Relaxed structures from a DFT study of an extra N atom in amorphous Ti42Si8N50

They can include metastable forms, forms that only their symmetry keeps from distorting, and reference structures, such as a clean host or a free molecule. Many lattices were held, and may come from another functional. Learned potentials proposed many of the starting structures, and made any amorphous part.

A cell of the glass after its guest was taken out (60 N, 10 Si and 50 Ti atoms), relaxed in r2SCAN:
120
Lattice="11.0318 0.0463 0.2321 0.0464 11.0283 -0.0141 0.2326 -0.0146 11.0968" pbc="T T T"
N 0.077 1.095 0.098
Ti 2.141 1.463 0.322
N 0.817 9.144 0.378
Ti 2.924 9.538 0.454
N 4.369 1.773 0.673
Ti 6.101 5.414 0.938
Ti 6.68 1.726 1.051
N 4.823 9.671 1.201
N 8.615 2.211 1.373
Si 8.547 6.065 1.42
N 1.527 6.159 1.422
N 9.457 7.665 1.414
Si 5.852 8.286 1.59
Ti 10.706 2.681 1.666
N 1.715 2.95 1.671
Ti 0.286 10.73 1.731
N 2.337 0.06 1.899
Ti 0.633 7.88 1.908
N 9.241 10.434 1.867
N 5.086 6.773 2.053
Ti 3.601 3.452 2.157
Ti 4.324 0.431 2.287
Ti 3.16 6.598 2.34
Si 8.762 8.899 2.45
N 5.663 3.993 2.594
N 6.333 0.936 2.792
N 7.015 8.786 2.808
Ti 8.725 0.999 3.031
Ti 1.764 1.649 3.135
Si 9.626 4.924 3.119
N 0.574 9.396 3.177
N 10.749 1.368 3.379
N 3.208 4.934 3.491
Ti 2.61 9.385 3.538
N 3.752 2.018 3.597
Ti 5.195 5.338 3.913
N 4.368 10.271 3.94
Ti 5.68 2.571 4.043
N 2.808 7.544 4.009
N 9.071 8.239 4.11
Si 8.225 3.486 4.279
Si 7.346 7.963 4.311
Ti 6.272 10.701 4.317
Si 10.214 6.837 4.393
Ti 1.731 5.871 4.54
Ti 0.574 10.868 4.513
N 8.183 0.173 4.664
N 6.571 6.496 4.679
Ti 2.961 3.355 5.009
N 0.877 4.096 5.017
Ti 3.539 0.539 5.347
N 1.723 1.541 5.285
N 5.017 3.979 5.503
N 2.038 9.787 5.463
N 5.696 1.051 5.622
N 6.893 9.025 5.623
Ti 10.861 2.521 5.65
N 8.885 3.332 5.919
Ti 8.834 9.902 5.956
Ti 7.664 1.536 6.109
Ti 2.978 8.058 6.077
N 10.383 0.125 6.201
Ti 7.004 4.575 6.241
N 2.202 6.239 6.395
Ti 6.1 7.243 6.448
Si 9.763 6.845 6.702
Ti 1.046 4.484 6.929
Ti 3.971 5.282 6.92
N 8.098 6.417 6.933
Ti 4.911 2.468 6.965
Ti 0.662 9.638 6.953
N 2.91 3.567 7.142
N 9.943 8.55 7.089
N 4.632 8.502 7.207
N 3.621 0.764 7.384
Ti 1.884 1.727 7.415
Ti 6.286 9.817 7.489
N 6.924 2.779 7.63
N 8.092 10.901 7.569
N 11.022 2.719 7.667
N 5.841 5.678 7.654
N 10.791 5.91 7.762
Ti 9.031 3.301 7.915
N 1.971 8.573 7.964
N 0.902 0.12 8.114
Ti 9.951 0.678 8.11
Ti 1.655 6.733 8.358
Ti 3.591 9.669 8.515
Ti 8.815 9.052 8.71
N 3.388 5.953 8.817
Ti 7.637 6.522 8.853
N 6.836 8.513 8.858
N 5.51 10.927 8.897
Ti 7.241 1.101 8.971
Ti 6.456 4.216 9.005
Ti 4.942 7.083 9.117
N 4.75 3.098 9.249
N 8.435 4.695 9.227
Ti 3.989 1.233 9.301
Ti 2.94 4.081 9.276
N 2.163 2.265 9.485
N 9.178 2 9.582
Ti 0.235 2.571 9.592
Ti 10.18 5.616 9.609
N 9.221 7.354 9.598
N 9.998 10.04 9.849
N 4.18 8.606 10.048
Ti 0.875 10.561 9.987
N 0.682 6.633 10.119
N 6.079 5.993 10.216
N 2.896 10.864 10.171
Ti 5.983 9.749 10.44
Ti 10.515 8.203 10.781
N 7.243 0.299 10.883
Ti 8.759 3.536 10.92
Si 4.981 3.257 10.984
N 6.719 3.441 11.024
Ti 9.306 0.56 11.099
N 10.854 4.156 11.117
Si 1.324 5.244 11.062

A cell of the glass after its guest was taken out (60 N, 10 Si and 50 Ti atoms), relaxed in r2SCAN:
120
Lattice="11.0318 0.0463 0.2321 0.0464 11.0283 -0.0141 0.2326 -0.0146 11.0968" pbc="T T T"
N 0.042 0.993 0.046
Ti 2.103 1.41 0.291
N 0.85 9.085 0.401
N 4.397 1.554 0.498
Ti 2.948 9.537 0.509
Ti 6.611 1.604 0.995
Ti 6.176 5.34 1.021
N 2.128 6.361 1.206
N 4.821 9.609 1.249
N 8.56 2.107 1.328
Si 8.667 6.004 1.392
Ti 10.593 2.644 1.532
N 9.497 7.627 1.506
N 1.574 2.966 1.581
Ti 2.788 4.367 1.557
Si 5.976 8.311 1.575
Ti 0.295 10.708 1.722
N 2.327 0.067 1.908
N 9.248 10.39 1.893
Ti 0.787 7.906 1.957
N 5.304 6.769 2.12
Ti 4.293 0.473 2.301
Ti 3.44 6.948 2.489
Si 8.817 8.86 2.529
N 5.893 4.036 2.653
N 6.304 0.925 2.775
N 7.07 8.776 2.853
Ti 8.715 0.973 3.023
Ti 1.784 1.711 3.08
Si 9.671 4.894 3.142
N 0.56 9.388 3.195
N 10.745 1.378 3.331
N 3.226 5.104 3.384
N 3.737 2.004 3.595
Ti 2.593 9.497 3.585
Ti 5.231 5.322 3.88
N 4.358 10.295 3.945
Ti 5.608 2.578 3.973
Si 8.18 3.499 4.243
N 2.926 7.68 4.178
N 9.093 8.19 4.184
Si 7.351 7.912 4.346
Ti 6.259 10.692 4.31
Si 10.278 6.79 4.435
Ti 0.547 10.929 4.491
Ti 1.897 5.978 4.635
N 8.161 0.173 4.675
N 6.597 6.446 4.779
Ti 2.948 3.405 4.953
N 0.903 4.241 4.992
N 1.673 1.608 5.236
Ti 3.51 0.577 5.316
N 4.987 3.997 5.478
N 2.006 9.874 5.521
N 5.663 1.067 5.587
Ti 10.884 2.686 5.565
N 6.874 9.014 5.618
N 8.84 3.331 5.886
Ti 8.812 9.862 5.945
Ti 7.615 1.561 6.056
N 10.356 0.069 6.169
Ti 6.944 4.603 6.226
Ti 2.964 8.19 6.158
N 2.239 6.343 6.503
Ti 6.224 7.25 6.573
Si 9.79 6.823 6.766
Ti 4.884 2.455 6.94
Ti 1.064 4.542 6.929
Ti 3.976 5.274 6.902
N 8.121 6.407 7.012
Ti 0.636 9.747 6.984
N 2.894 3.567 7.109
N 9.971 8.542 7.119
N 4.617 8.448 7.252
N 3.601 0.795 7.371
Ti 1.874 1.761 7.356
Ti 6.272 9.775 7.489
N 6.874 2.752 7.62
N 10.993 2.801 7.584
N 8.048 10.835 7.566
N 5.787 5.643 7.699
N 10.806 5.921 7.849
Ti 8.982 3.255 7.862
Ti 9.823 0.671 7.984
N 1.905 8.715 8.081
N 0.752 0.284 8.189
Ti 1.548 6.854 8.306
Ti 3.645 9.65 8.605
Ti 8.822 8.947 8.735
N 6.827 8.417 8.826
N 5.463 10.863 8.882
Ti 7.17 1.032 8.953
Ti 6.377 4.167 9.036
Ti 7.674 6.446 8.95
Ti 2.957 3.96 9.141
N 8.434 4.606 9.24
N 3.181 6.044 9.218
Ti 4.957 7.05 9.179
Ti 3.993 1.204 9.333
N 4.723 3.077 9.29
N 9.123 1.871 9.515
N 2.164 2.243 9.479
Ti 11.215 2.402 9.728
N 9.242 7.27 9.664
Ti 10.273 5.437 9.765
N 9.973 9.918 9.905
Ti 0.885 10.431 9.959
N 4.193 8.576 10.101
N 0.706 6.609 10.161
N 2.859 10.827 10.159
N 6.089 5.948 10.259
Ti 5.982 9.687 10.461
Si 2.135 5.829 10.694
Ti 8.666 3.344 10.804
N 7.247 0.174 10.85
Ti 10.479 8.13 10.864
N 10.61 3.827 10.963
Ti 9.284 0.422 11.115
Si 4.868 3.183 11.11
N 6.622 3.392 11.077

A cell of the glass after its guest was taken out (60 N, 10 Si and 50 Ti atoms), relaxed in r2SCAN:
120
Lattice="11.0318 0.0463 0.2321 0.0464 11.0283 -0.0141 0.2326 -0.0146 11.0968" pbc="T T T"
N 0.071 1.069 0.086
Ti 2.151 1.449 0.334
N 0.805 9.108 0.418
N 4.43 1.569 0.541
Ti 2.785 9.513 0.511
Ti 6.653 1.623 0.994
Ti 6.142 5.264 1.002
N 8.592 2.162 1.345
N 1.771 6.024 1.404
Si 8.611 5.961 1.397
N 9.383 7.622 1.398
Ti 10.627 2.647 1.636
N 1.611 2.987 1.647
Ti 2.876 4.346 1.649
Si 5.741 8.304 1.591
Ti 0.26 10.731 1.747
N 4.083 8.866 1.833
N 2.334 0.089 1.898
N 9.225 10.395 1.876
N 5.292 6.611 2.11
Ti 0.693 7.869 2.073
Ti 3.341 7.05 2.31
Ti 4.286 0.656 2.412
Si 8.705 8.86 2.437
N 5.892 3.983 2.658
N 6.317 0.93 2.779
N 6.952 8.772 2.816
Ti 8.713 0.984 3.009
Ti 1.768 1.722 3.133
Si 9.658 4.881 3.137
N 0.579 9.413 3.213
N 10.746 1.377 3.372
Ti 2.702 9.521 3.422
N 3.254 5.019 3.495
N 3.765 2.041 3.637
Ti 5.226 5.34 3.807
Ti 5.683 2.602 4.045
N 2.652 7.638 3.97
N 4.389 10.351 3.987
N 9.035 8.195 4.084
Si 8.197 3.506 4.282
Si 7.309 7.93 4.314
Ti 6.289 10.702 4.311
Si 10.204 6.815 4.366
Ti 1.796 5.892 4.504
Ti 0.627 10.895 4.526
N 8.197 0.205 4.668
N 6.545 6.48 4.768
Ti 3.002 3.382 4.988
N 0.916 4.122 4.983
N 1.735 1.572 5.288
Ti 3.539 0.555 5.383
N 5.031 4.006 5.505
N 2.078 9.847 5.488
Ti 10.875 2.546 5.642
N 6.911 9.047 5.592
N 5.721 1.031 5.667
N 8.875 3.334 5.917
Ti 8.852 9.915 5.919
Ti 7.66 1.539 6.116
Ti 2.978 8.125 6.081
N 10.414 0.125 6.184
Ti 6.981 4.636 6.225
N 2.253 6.266 6.364
Ti 6.117 7.335 6.534
Si 9.8 6.846 6.69
Ti 1.07 4.49 6.907
Ti 3.991 5.289 6.93
N 8.14 6.4 6.935
Ti 4.913 2.474 7.002
Ti 0.699 9.667 6.961
N 2.928 3.571 7.14
N 9.979 8.555 7.059
N 4.627 8.589 7.156
Ti 6.282 9.965 7.344
N 3.64 0.786 7.414
Ti 1.9 1.744 7.432
N 8.118 10.923 7.537
N 6.921 2.803 7.65
N 11.021 2.725 7.652
N 5.836 5.713 7.685
N 10.835 5.933 7.757
Ti 9.021 3.297 7.903
N 2.006 8.582 7.975
N 0.892 0.143 8.129
Ti 9.961 0.7 8.073
Ti 1.663 6.735 8.341
Ti 8.856 9.047 8.649
Ti 3.664 9.667 8.568
N 6.853 8.491 8.689
Ti 7.656 6.502 8.835
N 3.369 5.941 8.853
N 5.53 10.915 8.93
Ti 7.253 1.088 8.978
Ti 6.434 4.197 9.054
N 8.436 4.682 9.237
Ti 4.934 7.002 9.182
N 4.742 3.087 9.275
Ti 2.96 4.026 9.275
Ti 4.027 1.195 9.371
N 2.161 2.243 9.48
N 9.172 1.967 9.571
Ti 0.23 2.558 9.583
Ti 10.184 5.595 9.591
N 9.233 7.347 9.577
N 10.016 9.986 9.851
Ti 0.868 10.544 9.986
N 0.701 6.622 10.136
N 4.354 8.656 10.108
Ti 6.191 9.569 10.216
N 2.87 10.833 10.158
N 6.111 5.995 10.27
Ti 10.491 8.166 10.825
N 7.281 0.172 10.875
Ti 8.74 3.499 10.896
N 6.677 3.364 11.019
Si 1.297 5.23 11.02
Ti 9.305 0.514 11.088
Si 4.902 3.175 11.071
N 10.855 4.14 11.117

A cell of the glass after its guest was taken out (60 N, 10 Si and 50 Ti atoms), relaxed in r2SCAN:
120
Lattice="11.0318 0.0463 0.2321 0.0464 11.0283 -0.0141 0.2326 -0.0146 11.0968" pbc="T T T"
N 0.027 1.03 0.064
N 6.55 8.068 0.206
Ti 2.115 1.444 0.322
N 0.827 9.087 0.398
N 4.409 1.593 0.523
Ti 2.825 9.491 0.487
Ti 6.564 1.607 0.968
N 2.116 6.36 1.181
N 8.521 2.124 1.32
Ti 6.272 5.078 1.347
Si 8.72 5.945 1.422
Ti 10.562 2.659 1.543
Ti 2.753 4.385 1.542
N 9.477 7.598 1.476
N 1.534 2.992 1.608
Si 5.812 8.107 1.708
Ti 0.256 10.722 1.73
N 4.211 8.819 1.771
N 2.331 0.074 1.886
N 9.207 10.367 1.869
Ti 0.75 7.889 2.085
N 5.357 6.51 2.259
Ti 4.267 0.646 2.403
Ti 3.454 7.036 2.397
Si 8.73 8.829 2.466
N 6.295 0.884 2.753
N 6.017 3.937 2.8
N 6.982 8.723 2.853
Ti 8.695 0.967 2.993
Ti 1.734 1.734 3.1
Si 9.689 4.846 3.175
N 0.546 9.415 3.209
N 10.72 1.369 3.334
N 3.223 5.018 3.39
Ti 2.687 9.526 3.384
N 3.747 2.022 3.62
N 2.556 7.641 3.946
Ti 5.181 5.303 3.974
N 4.376 10.315 3.979
Ti 5.662 2.539 4.123
N 9.058 8.168 4.129
Si 8.176 3.477 4.274
Si 7.335 7.88 4.349
Ti 6.274 10.662 4.279
Si 10.246 6.784 4.375
Ti 1.864 5.877 4.547
Ti 0.624 10.899 4.506
N 8.187 0.154 4.644
N 6.584 6.416 4.794
Ti 2.963 3.346 4.977
N 0.906 4.128 4.988
N 1.709 1.567 5.264
Ti 3.501 0.513 5.363
N 5.018 3.944 5.549
N 2.074 9.843 5.451
Ti 10.858 2.572 5.614
N 6.889 9.004 5.591
N 5.716 0.984 5.662
N 8.874 3.317 5.907
Ti 8.859 9.864 5.889
Ti 7.676 1.518 6.068
Ti 2.975 8.111 6.072
N 10.397 0.092 6.151
Ti 6.979 4.623 6.244
N 2.24 6.239 6.418
Ti 6.102 7.285 6.557
Si 9.812 6.793 6.701
Ti 1.08 4.481 6.914
Ti 4.029 5.232 6.867
N 8.144 6.353 6.927
Ti 0.675 9.667 6.918
Ti 4.883 2.406 6.994
N 2.905 3.538 7.133
N 9.989 8.513 7.052
N 4.593 8.555 7.189
Ti 6.286 9.923 7.328
N 3.592 0.745 7.41
Ti 1.881 1.726 7.411
N 8.111 10.872 7.506
N 6.917 2.724 7.633
N 10.999 2.707 7.629
N 5.813 5.691 7.831
N 10.796 5.865 7.789
Ti 9.007 3.281 7.882
N 1.991 8.603 7.926
Ti 9.922 0.654 8.033
N 0.868 0.124 8.127
Ti 1.567 6.795 8.227
N 6.828 8.415 8.535
Ti 3.589 9.81 8.477
Ti 8.852 8.979 8.649
Ti 7.646 6.496 8.778
N 5.534 10.955 8.813
Ti 7.237 1.012 8.946
Ti 4.728 7.289 8.885
Ti 6.417 4.087 8.974
Ti 2.95 3.956 9.187
N 3.201 6.053 9.221
N 4.718 3.077 9.269
N 8.378 4.667 9.261
Ti 4.05 1.189 9.425
N 9.137 1.888 9.522
N 2.132 2.242 9.479
N 9.245 7.3 9.568
Ti 10.221 5.481 9.706
Ti 11.188 2.495 9.784
N 9.986 9.936 9.867
N 4.289 8.754 10.043
Ti 0.852 10.505 9.978
N 0.694 6.65 10.093
Ti 6.225 9.435 10.231
N 2.847 10.849 10.158
Si 2.092 5.846 10.665
Ti 8.652 3.379 10.8
Ti 10.457 8.14 10.837
N 7.205 0.165 10.873
N 10.585 3.898 10.997
Ti 9.248 0.445 11.092
Si 4.832 3.238 11.101
N 6.574 3.505 11.052

A cell of the glass with one added N atom (61 N, 10 Si and 50 Ti atoms), relaxed in r2SCAN:
121
Lattice="10.9199 -0.0631 -0.1661 -0.0587 11.1016 -0.22 -0.1709 -0.229 10.987" pbc="T T T"
N 7.619 5.772 0.003
N 8.063 8.788 0.107
Ti 0.609 3.601 0.167
Ti 1.063 6.576 0.159
Ti 9.34 10.295 0.351
N 6.568 0.403 0.473
N 10.164 6.689 0.697
N 4.299 9.423 0.822
Ti 3.316 5.042 0.931
N 0.27 9.957 0.945
Ti 6.367 9.583 0.965
Ti 7.571 3.909 1.051
Ti 2.087 0.034 1.206
N 9.698 3.713 1.188
Ti 5.929 5.972 1.182
Ti 8.357 7.186 1.224
N 4.87 3.527 1.297
N 2.141 7.864 1.365
N 3.897 0.843 1.639
N 9.441 0.779 1.56
N 1.354 5.069 1.56
Ti 2.984 2.546 1.672
N 6.345 7.76 1.93
Ti 5.735 1.523 1.982
Ti 4.151 7.809 1.978
N 1.262 1.695 2.102
Si 9.378 2.353 2.177
Ti 10.457 5.308 2.208
Si 1 8.856 2.151
N 7.674 2.322 2.511
N 6.839 4.878 2.598
N 4.07 5.885 2.636
Ti 4.138 10.414 2.749
N 6.133 10.693 2.811
Ti 0.097 0.357 2.965
N 1.872 10.165 2.958
Ti 8.065 0.213 3.08
Ti 4.982 4.151 3.188
N 9.358 6.894 3.302
Ti 2.175 5.194 3.381
N 9.347 10.022 3.423
N 3.059 3.386 3.515
Si 10.167 8.484 3.564
N 10.099 2.085 3.727
Ti 6.312 8.782 3.724
N 4.291 8.594 3.758
N 5.569 2.361 3.969
Ti 7.781 5.764 4.007
Ti 1.255 2.613 4.11
Si 7.322 2.786 4.206
N 0.414 4.555 4.267
Ti 4.354 6.701 4.556
N 6.445 7.007 4.646
Si 2.123 10.634 4.621
N 3.775 0.176 4.821
Ti 5.801 0.537 4.936
N 2.145 6.41 4.902
N 7.731 1.152 4.955
Ti 10.725 6.396 4.997
N 0.804 0.528 5.12
Ti 9.837 3.582 5.185
Ti 9.623 0.626 5.305
Ti 4.119 2.783 5.433
N 4.798 4.665 5.556
N 6.382 9.758 5.625
Ti 4.269 9.383 5.679
N 2.23 2.858 5.903
Si 6.616 4.466 5.929
N 2.146 9.468 5.934
Ti 1.455 4.633 6.17
Ti 2.313 7.429 6.449
Ti 0.049 9.447 6.36
N 9.132 10.196 6.428
N 4.36 7.52 6.465
Ti 6.32 7.65 6.461
N 5.337 1.72 6.637
N 10.477 4.947 6.656
N 9.91 2.009 6.76
Ti 7.727 2.286 6.837
N 0.261 7.668 6.755
Ti 1.089 1.602 6.85
Si 7.474 10.213 6.95
Ti 8.557 5.432 7.238
Ti 4.455 5.699 7.272
N 6.529 5.787 7.371
N 2.284 5.78 7.596
N 4.482 10.207 7.627
Si 4.493 0.879 7.846
N 2.77 1.072 7.828
Ti 2.45 10.282 7.882
N 0.541 10.812 7.962
N 7.578 0.608 8.109
N 6.903 8.914 8.079
Ti 10.32 3.371 8.242
Ti 9.758 0.495 8.318
Ti 0.273 6.401 8.308
N 8.462 4.004 8.558
N 9.225 6.703 8.657
Si 5.283 9.177 8.86
N 4.502 4.569 8.958
Ti 2.353 4.516 9.159
N 4.423 7.686 9.181
Ti 8.383 8.35 9.245
Ti 6.631 4.714 9.303
N 9.398 9.983 9.429
N 4.853 1.258 9.477
Ti 1.639 1.312 9.637
N 10.695 1.886 9.636
N 0.959 7.818 9.649
N 0.287 4.834 9.761
Ti 0.45 9.63 9.769
Ti 6.746 1.138 9.87
Si 4.478 6.156 10.02
N 2.33 10.401 9.985
Ti 9.252 5.348 10.105
N 6.689 2.98 10.32
Ti 4.612 3.062 10.307
N 2.776 6.024 10.377
Ti 2.812 8.286 10.441
N 2.445 3.017 10.681
Ti 4.345 -0.226 10.843

A cell of the glass after its guest was taken out (60 N, 10 Si and 50 Ti atoms), relaxed in r2SCAN:
120
Lattice="10.9199 -0.0631 -0.1661 -0.0587 11.1016 -0.22 -0.1709 -0.229 10.987" pbc="T T T"
N 7.625 5.758 0.001
N 8.053 8.753 0.049
Ti 0.625 3.592 0.16
Ti 1.071 6.563 0.156
Ti 9.371 10.257 0.335
N 6.584 0.419 0.546
N 10.165 6.674 0.683
N 4.286 9.424 0.827
Ti 6.373 9.547 0.907
N 0.297 9.943 0.937
Ti 3.342 5.054 0.952
Ti 7.561 3.907 1.066
Ti 2.089 0.042 1.213
N 9.695 3.724 1.18
Ti 5.93 5.975 1.187
Ti 8.356 7.18 1.201
N 4.886 3.529 1.327
N 2.145 7.848 1.382
N 9.498 0.801 1.455
N 1.365 5.06 1.569
N 3.897 0.853 1.663
Ti 2.993 2.564 1.701
N 6.358 7.776 1.933
Ti 5.726 1.556 2.021
Ti 4.145 7.814 1.978
N 1.265 1.701 2.104
Si 9.382 2.344 2.142
Ti 10.466 5.303 2.207
Si 1.008 8.855 2.16
N 7.691 2.298 2.528
N 6.864 4.904 2.607
N 4.087 5.883 2.658
Ti 8.054 0.127 2.803
Ti 4.133 10.421 2.773
N 6.122 10.697 2.826
Ti 0.097 0.355 2.965
N 1.874 10.175 2.965
Ti 5.046 4.157 3.244
N 9.366 6.885 3.288
N 9.267 9.993 3.326
Ti 2.196 5.168 3.39
N 3.08 3.365 3.547
Si 10.145 8.49 3.552
N 10.078 2.059 3.702
Ti 6.325 8.814 3.707
N 4.292 8.604 3.757
N 5.629 2.344 4.02
Ti 7.787 5.794 4.02
Ti 1.234 2.611 4.112
Si 7.409 2.613 4.288
N 0.405 4.546 4.268
Ti 4.374 6.714 4.55
N 6.448 7.037 4.647
Si 2.109 10.646 4.633
N 3.775 0.199 4.846
N 2.158 6.401 4.901
Ti 5.825 0.538 4.967
Ti 10.703 6.38 5.012
N 0.724 0.474 5.123
Ti 9.463 0.675 5.237
Ti 9.807 3.55 5.187
Ti 4.097 2.746 5.443
N 4.793 4.655 5.568
N 6.385 9.798 5.623
Ti 4.277 9.404 5.667
N 2.2 2.837 5.906
N 2.155 9.474 5.938
Si 6.593 4.483 5.953
Ti 1.45 4.623 6.169
Ti 0.019 9.488 6.327
Ti 2.303 7.433 6.436
N 9.114 10.222 6.407
N 4.362 7.53 6.456
Ti 6.33 7.66 6.465
N 5.371 1.73 6.663
N 10.472 4.945 6.652
N 0.255 7.688 6.741
Ti 1.04 1.577 6.838
N 9.85 1.999 6.754
Si 7.466 10.263 6.946
Ti 7.737 2.387 7.038
Ti 8.554 5.434 7.226
Ti 4.442 5.709 7.277
N 6.521 5.822 7.375
N 2.282 5.786 7.594
N 4.481 10.216 7.638
N 2.767 1.082 7.812
Si 4.497 0.89 7.86
Ti 2.451 10.292 7.867
N 0.539 10.823 7.944
N 6.901 8.934 8.066
N 7.584 0.615 8.169
Ti 10.332 3.368 8.229
Ti 9.753 0.49 8.323
Ti 0.266 6.412 8.294
N 8.446 3.964 8.528
N 9.221 6.682 8.649
Si 5.293 9.19 8.865
N 4.498 4.558 8.952
Ti 2.367 4.525 9.161
N 4.422 7.702 9.186
Ti 8.392 8.349 9.2
Ti 6.616 4.722 9.309
N 9.419 9.966 9.406
N 4.846 1.252 9.501
Ti 1.649 1.316 9.619
N 10.711 1.89 9.628
N 0.958 7.81 9.655
Ti 0.467 9.628 9.749
N 0.293 4.833 9.756
Ti 6.737 1.133 9.917
Si 4.487 6.167 10.026
N 2.337 10.413 9.981
Ti 9.255 5.32 10.098
N 6.688 2.98 10.323
Ti 4.616 3.069 10.323
N 2.785 6.025 10.38
Ti 2.812 8.287 10.447
N 2.454 3.015 10.684
Ti 4.335 -0.214 10.879
